Relaxed crystal structures

PbIBr2 (C2/m), relaxed in optB86b-vdW:
{"group": "C2/m", "cell": {"a": 20.057, "b": 4.449, "c": 8.073, "beta": 118.26}, "sites": [["Pb", "4i", 0.225, 0, 0.2301], ["I", "4i", 0.04, 0, 0.8999], ["Br", "4i", 0.1711, 0, 0.7783], ["Br", "4i", 0.3426, 0, 0.6357]]}

Pb3Bi2Se6 (R-3m), relaxed in optB86b-vdW:
{"group": "R-3m", "cell": {"a": 4.262, "c": 60.943}, "sites": [["Pb", "3a", 0, 0, 0], ["Pb", "6c", 0, 0, 0.2733], ["Bi", "6c", 0, 0, 0.4544], ["Se", "6c", 0, 0, 0.0898], ["Se", "6c", 0, 0, 0.1875], ["Se", "6c", 0, 0, 0.3633]]}

Pb2IBrF2 (P4mm), relaxed in optB86b-vdW:
{"group": "P4mm", "cell": {"a": 4.204, "c": 8.214}, "sites": [["Pb", "1a", 0, 0, 0], ["Pb", "1b", 0.5, 0.5, 0.3567], ["I", "1a", 0, 0, 0.5496], ["Br", "1b", 0.5, 0.5, 0.8589], ["F", "2c", 0.5, 0, 0.1831]]}

Pb2IBrF2 (P4/nmm), relaxed in optB86b-vdW:
{"group": "P4/nmm", "origin": 2, "cell": {"a": 4.202, "c": 16.564}, "sites": [["Pb", "2c", 0.25, 0.25, 0.1394], ["Pb", "2c", 0.25, 0.25, 0.6836], ["Br", "2c", 0.25, 0.25, 0.9327], ["I", "2c", 0.25, 0.25, 0.4115], ["F", "4f", 0.75, 0.25, 0.2281]]}

CaPb2O2Br2 (C2/m), relaxed in optB86b-vdW:
{"group": "C2/m", "cell": {"a": 12.862, "b": 3.922, "c": 8.059, "beta": 124.01}, "sites": [["Ca", "2a", 0, 0, 0], ["Pb", "4i", 0.1863, 0, 0.7735], ["O", "4i", 0.1951, 0, 0.0672], ["Br", "4i", 0.4281, 0, 0.6881]]}

CaPb2O2Br2 (Pnma), relaxed in optB86b-vdW:
{"group": "Pnma", "cell": {"a": 11.84, "b": 5.873, "c": 10.005}, "sites": [["Ca", "4c", 0.9297, 0.25, 0.0517], ["Pb", "4c", 0.2139, 0.25, 0.1407], ["Pb", "4c", 0.9422, 0.25, 0.7059], ["O", "8d", 0.0725, 0.002, 0.124], ["Br", "4c", 0.1668, 0.25, 0.4445], ["Br", "4c", 0.1798, 0.25, 0.8206]]}
